Relaxed structures: I41/amd Sn(100) on I4/mmm NbPd3(001)

5 cells of Sn(100) on 6 of NbPd3(001), with [01-2] along [120]; the film is strained by +1.5% and −3.5% in the plane and +1.5% along its normal. The learned potential PET-MAD placed the film on the substrate, for up to three pairs of terminations. DFT then relaxed up to 6 Å on each side of the interface, with the rest of the substrate held and the rest of the film rigid, and the same atoms of each slab alone.

The interface (Nb18Pd54Sn40), relaxed in r2SCAN+rVV10:
112
Lattice="3.8963 7.7926 0 -7.7926 7.7926 0 0 0 34.56" pbc="T T F"
Pd 0.002 1.951 6.722
Pd -1.946 3.899 6.722
Pd 1.95 3.899 6.722
Pd -3.895 5.847 6.722
Pd 0.002 5.847 6.722
Pd -5.843 7.795 6.722
Pd -1.946 7.795 6.722
Pd 1.95 7.795 6.722
Pd -3.895 9.743 6.722
Pd 0.002 9.743 6.722
Pd -1.946 11.691 6.722
Pd -3.895 13.64 6.722
Nb 0.003 0.004 8.57
Pd -1.95 1.95 8.59
Nb -3.893 3.9 8.57
Nb 0.003 3.9 8.57
Pd -5.846 5.847 8.59
Pd -1.95 5.847 8.59
Pd 1.947 5.847 8.59
Nb -3.893 7.796 8.57
Nb 0.003 7.796 8.57
Pd -5.846 9.743 8.59
Pd -1.95 9.743 8.59
Nb -3.893 11.693 8.57
Pd 0.002 1.948 10.598
Pd -1.947 3.897 10.597
Pd 1.95 3.897 10.597
Pd -3.894 5.845 10.598
Pd 0.002 5.845 10.598
Pd -5.843 7.793 10.597
Pd -1.947 7.793 10.597
Pd 1.95 7.793 10.597
Pd -3.894 9.741 10.598
Pd 0.002 9.741 10.598
Pd -1.947 11.689 10.597
Pd -3.894 13.637 10.598
Nb -1.949 1.95 12.571
Pd -3.9 3.899 12.574
Pd 0 3.905 12.577
Nb -1.944 5.846 12.57
Nb 1.948 5.846 12.573
Pd -3.894 7.798 12.575
Pd 0.008 7.786 12.574
Pd 3.889 7.797 12.574
Nb -5.843 9.745 12.568
Nb -1.948 9.742 12.572
Pd -3.888 11.683 12.574
Nb -1.949 13.636 12.568
Pd -0.009 1.959 14.568
Pd -1.951 3.909 14.576
Pd -3.908 5.846 14.565
Pd 0.012 5.846 14.599
Pd -5.851 7.799 14.556
Pd -1.937 7.794 14.565
Pd 1.947 7.79 14.598
Pd -3.883 9.744 14.589
Pd 0.002 9.743 14.558
Pd -5.838 11.69 14.566
Pd -1.947 11.686 14.602
Pd -3.898 13.63 14.558
Nb -3.889 3.891 16.499
Nb 0.01 3.896 16.499
Nb -7.789 7.79 16.472
Nb -3.898 7.783 16.46
Nb -0.007 7.821 16.508
Nb -3.915 11.705 16.512
Pd -1.956 1.975 16.711
Pd -5.856 5.877 16.722
Pd -1.966 5.868 16.71
Pd -5.854 9.729 16.692
Pd 1.968 5.832 16.775
Pd -1.94 9.731 16.768
Sn 1.824 3.684 18.763
Sn -1.541 4.288 18.847
Sn -2.205 7.697 18.756
Sn -5.392 8.162 18.829
Sn 0.132 9.78 18.752
Sn -3.845 13.825 18.75
Sn -0.449 1.455 18.86
Sn -4.394 5.274 18.9
Sn 0.659 6.603 18.968
Sn -2.884 10.87 18.992
Sn 1.683 3.853 21.731
Sn -2.146 7.346 21.723
Sn 0.099 10.071 21.718
Sn -3.74 13.599 21.71
Sn -0.63 1.128 21.789
Sn -1.417 4.23 21.795
Sn -4.573 5.438 21.813
Sn 0.905 6.98 21.846
Sn -5.379 8.549 21.768
Sn -2.95 10.424 21.851
Sn -0.674 1.515 24.809
Sn 1.718 3.458 24.81
Sn -1.453 4.632 24.809
Sn -4.516 5.016 24.81
Sn 0.939 6.575 24.81
Sn -2.233 7.749 24.809
Sn -5.295 8.133 24.81
Sn 0.16 9.692 24.81
Sn -3.012 10.866 24.809
Sn -3.791 13.983 24.809
Sn -0.624 1.17 27.772
Sn 1.676 3.812 27.773
Sn -1.403 4.287 27.772
Sn -4.558 5.371 27.773
Sn 0.897 6.929 27.773
Sn -2.182 7.404 27.772
Sn -5.337 8.488 27.773
Sn 0.118 10.046 27.773
Sn -2.961 10.521 27.772
Sn -3.741 13.638 27.772

The strained slab of I41/amd Sn(100) alone (Sn40), relaxed in r2SCAN+rVV10:
40
Lattice="3.8963 7.7926 0 -7.7926 7.7926 0 0 0 22.4" pbc="T T F"
Sn -0.656 1.253 6.697
Sn 1.659 3.801 6.694
Sn -1.435 4.37 6.697
Sn -4.575 5.359 6.694
Sn 0.88 6.918 6.694
Sn -2.215 7.487 6.697
Sn -5.354 8.476 6.694
Sn 0.101 10.035 6.694
Sn -2.994 10.604 6.697
Sn -3.773 13.721 6.697
Sn -0.67 1.418 9.67
Sn 1.674 3.64 9.668
Sn -1.45 4.535 9.67
Sn -4.56 5.199 9.668
Sn 0.894 6.757 9.668
Sn -2.229 7.652 9.67
Sn -5.34 8.316 9.668
Sn 0.115 9.874 9.668
Sn -3.008 10.77 9.67
Sn -3.788 13.886 9.67
Sn -0.695 1.559 12.681
Sn 1.697 3.502 12.682
Sn -1.474 4.676 12.681
Sn -4.537 5.06 12.682
Sn 0.918 6.619 12.682
Sn -2.254 7.793 12.681
Sn -5.316 8.177 12.682
Sn 0.139 9.736 12.682
Sn -3.033 10.91 12.681
Sn -3.812 14.027 12.681
Sn -0.645 1.214 15.644
Sn 1.655 3.856 15.645
Sn -1.424 4.331 15.644
Sn -4.579 5.414 15.645
Sn 0.876 6.973 15.645
Sn -2.203 7.448 15.644
Sn -5.358 8.531 15.645
Sn 0.097 10.09 15.645
Sn -2.982 10.565 15.644
Sn -3.762 13.682 15.644

The interface (Nb18Pd54Sn40), relaxed in r2SCAN+rVV10:
112
Lattice="3.8963 7.7926 0 -7.7926 7.7926 0 0 0 34.56" pbc="T T F"
Pd -0.002 0.004 6.726
Pd -3.898 3.9 6.726
Pd -0.002 3.901 6.726
Pd -3.898 7.797 6.726
Pd -0.002 7.797 6.726
Pd -3.898 11.693 6.726
Nb -1.948 1.952 6.785
Nb -5.844 5.848 6.785
Nb -1.948 5.848 6.785
Nb 1.949 5.848 6.785
Nb -5.844 9.745 6.785
Nb -1.948 9.745 6.785
Pd 0.002 1.949 8.701
Pd -1.947 3.897 8.7
Pd 1.949 3.897 8.7
Pd -3.895 5.846 8.701
Pd 0.002 5.846 8.701
Pd -5.843 7.793 8.7
Pd -1.947 7.793 8.7
Pd 1.949 7.793 8.7
Pd -3.895 9.742 8.701
Pd 0.002 9.742 8.701
Pd -1.947 11.69 8.7
Pd -3.895 13.638 8.701
Pd -1.948 1.95 10.703
Nb -0.004 3.898 10.74
Pd -5.844 5.846 10.703
Pd -1.948 5.846 10.703
Pd 1.948 5.846 10.703
Nb -3.9 7.795 10.74
Nb -0.004 7.795 10.74
Nb 3.892 7.795 10.74
Pd -5.844 9.742 10.703
Pd -1.948 9.742 10.703
Nb -3.9 11.691 10.74
Nb -0.004 11.691 10.74
Pd -0.003 1.95 12.719
Pd -1.951 3.897 12.713
Pd 1.949 3.902 12.717
Pd -3.899 5.846 12.719
Pd 0 5.852 12.723
Pd -5.848 7.794 12.713
Pd -1.947 7.798 12.718
Pd 1.942 7.791 12.717
Pd -3.897 9.746 12.724
Pd -0.005 9.736 12.723
Pd -1.955 11.687 12.716
Pd -3.901 13.634 12.724
Pd 0.002 3.905 14.729
Nb 1.944 5.848 14.706
Nb -1.94 5.861 14.681
Pd -3.898 7.797 14.731
Pd 3.889 7.79 14.733
Nb -1.951 9.739 14.706
Nb 1.933 9.726 14.682
Nb -5.837 9.758 14.681
Pd -0.011 11.682 14.73
Nb -1.962 13.622 14.683
Pd -0.001 7.793 14.786
Pd -3.898 11.69 14.78
Pd -0.003 1.953 16.629
Pd -1.953 3.897 16.616
Pd -3.902 5.842 16.629
Pd -5.849 7.793 16.628
Pd 1.921 3.885 16.701
Pd -0.014 5.82 16.714
Pd -1.978 7.78 16.706
Pd 1.971 7.806 16.714
Pd -3.91 9.717 16.703
Pd 0.006 9.764 16.715
Pd -1.929 11.7 16.707
Pd -3.89 13.66 16.704
Sn -0.263 3.651 18.713
Sn -3.657 4.13 18.706
Sn -4.144 7.543 18.713
Sn -7.567 8.03 18.706
Sn 1.944 5.827 18.82
Sn -1.966 9.744 18.82
Sn -1.101 6.705 19.07
Sn 1.061 8.854 19.074
Sn -5.01 10.581 19.062
Sn -2.825 12.768 19.066
Sn 1.919 5.965 21.841
Sn -1.954 9.597 21.841
Sn -0.376 3.389 21.88
Sn -3.554 4.377 21.878
Sn -4.333 7.494 21.874
Sn -7.392 8.067 21.871
Sn -1.209 6.423 21.989
Sn 1.175 9.139 21.991
Sn -5.126 10.629 22.002
Sn -2.697 12.728 22.004
Sn -0.438 3.693 24.967
Sn -3.501 4.077 24.968
Sn 1.954 5.635 24.968
Sn -1.217 6.81 24.967
Sn -4.28 7.194 24.968
Sn -7.452 8.368 24.967
Sn 1.175 8.752 24.968
Sn -1.997 9.927 24.967
Sn -5.059 10.311 24.968
Sn -2.776 13.044 24.967
Sn -0.388 3.347 27.93
Sn -3.543 4.431 27.931
Sn 1.912 5.989 27.931
Sn -1.167 6.464 27.93
Sn -4.322 7.548 27.931
Sn -7.401 8.023 27.93
Sn 1.133 9.107 27.931
Sn -1.946 9.581 27.93
Sn -5.101 10.665 27.931
Sn -2.725 12.698 27.93
